Relaxed surfaces of BaY2O4 (Pnma)

Miller indices refer to the conventional cell with roughly a = 10.4 Å, b = 3.5 Å, c = 12.1 Å. A slab's termination, or an adsorbate's site, needn't be the most stable one. Unless it was free, the lattice is the bulk crystal's, which may come from another functional.

A (001) slab with NH3 added as an adsorbate (Ba8H3NO32Y16), relaxed in r2SCAN with the first 40 atoms held:
60
Lattice="6.9103 0 0 0 10.4118 0 0 0 27.1257" pbc="T T F"
O 0.864 5.242 6.934
O 4.319 5.242 6.934
Ba 0.864 7.608 7.543
Ba 4.319 7.608 7.543
O 2.591 2.164 7.721
O 6.047 2.164 7.721
Y 2.591 4.395 7.946
Y 6.047 4.395 7.946
Y 0.864 0.882 8.045
Y 4.319 0.882 8.045
O 2.591 9.66 8.158
O 6.047 9.66 8.158
O 2.591 6.498 9.169
O 6.047 6.498 9.169
O 0.864 4.011 9.629
O 4.319 4.011 9.629
O 0.864 0.66 10.155
O 4.319 0.66 10.155
Y 2.591 9.562 10.59
Y 6.047 9.562 10.59
Y 0.864 5.975 10.683
Y 4.319 5.975 10.683
Ba 2.591 2.628 11.05
Ba 6.047 2.628 11.05
O 0.864 8.227 11.22
O 4.319 8.227 11.22
O 2.591 5.371 12.011
O 6.047 5.371 12.011
O 2.591 0.165 12.615
O 6.047 0.165 12.615
O 0.864 3.021 13.405
O 4.319 3.021 13.405
Ba 2.591 7.834 13.575
Ba 6.047 7.834 13.575
Y 0.864 0.769 13.943
Y 4.319 0.769 13.943
Y 2.591 4.356 14.036
Y 6.047 4.356 14.036
O 0.864 5.866 14.471
O 4.319 5.866 14.471
O 0.868 9.213 15.002
O 4.315 9.214 15.003
O 2.592 1.278 15.461
O 6.047 1.265 15.461
O 2.591 4.455 16.441
O 6.046 4.455 16.468
Y 0.862 6.084 16.579
Y 4.32 6.084 16.58
Y 2.592 9.584 16.656
Y 6.047 9.601 16.683
O 2.591 7.363 16.9
O 6.046 7.369 16.895
Ba 0.878 2.417 17.098
Ba 4.302 2.421 17.099
O 0.87 -0.001 17.729
O 4.313 10.406 17.731
H 3.391 0.846 19.278
H 1.808 0.86 19.296
N 2.607 1.471 19.518
H 2.62 1.632 20.518

A (001) slab with NH3 added as an adsorbate (Ba8H3NO32Y16), relaxed in r2SCAN with the first 40 atoms held:
60
Lattice="6.9103 0 0 0 10.4118 0 0 0 27.1257" pbc="T T F"
O 0.864 5.242 6.934
O 4.319 5.242 6.934
Ba 0.864 7.608 7.543
Ba 4.319 7.608 7.543
O 2.591 2.164 7.721
O 6.047 2.164 7.721
Y 2.591 4.395 7.946
Y 6.047 4.395 7.946
Y 0.864 0.882 8.045
Y 4.319 0.882 8.045
O 2.591 9.66 8.158
O 6.047 9.66 8.158
O 2.591 6.498 9.169
O 6.047 6.498 9.169
O 0.864 4.011 9.629
O 4.319 4.011 9.629
O 0.864 0.66 10.155
O 4.319 0.66 10.155
Y 2.591 9.562 10.59
Y 6.047 9.562 10.59
Y 0.864 5.975 10.683
Y 4.319 5.975 10.683
Ba 2.591 2.628 11.05
Ba 6.047 2.628 11.05
O 0.864 8.227 11.22
O 4.319 8.227 11.22
O 2.591 5.371 12.011
O 6.047 5.371 12.011
O 2.591 0.165 12.615
O 6.047 0.165 12.615
O 0.864 3.021 13.405
O 4.319 3.021 13.405
Ba 2.591 7.834 13.575
Ba 6.047 7.834 13.575
Y 0.864 0.769 13.943
Y 4.319 0.769 13.943
Y 2.591 4.356 14.036
Y 6.047 4.356 14.036
O 0.864 5.866 14.471
O 4.319 5.866 14.471
O 0.864 9.221 15.004
O 4.319 9.216 15.004
O 2.59 1.286 15.461
O 6.048 1.285 15.461
O 2.607 4.442 16.454
O 6.032 4.442 16.454
Y 0.864 6.057 16.632
Y 4.319 6.083 16.573
Y 2.593 9.602 16.675
Y 6.046 9.601 16.675
O 2.597 7.373 16.941
O 6.041 7.373 16.943
Ba 0.864 2.403 17.085
Ba 4.319 2.404 17.073
O 0.864 0.023 17.712
O 4.32 0.03 17.704
H 0.045 6.982 19.178
H 1.664 6.978 19.203
N 0.852 6.367 19.261
H 0.837 5.956 20.185
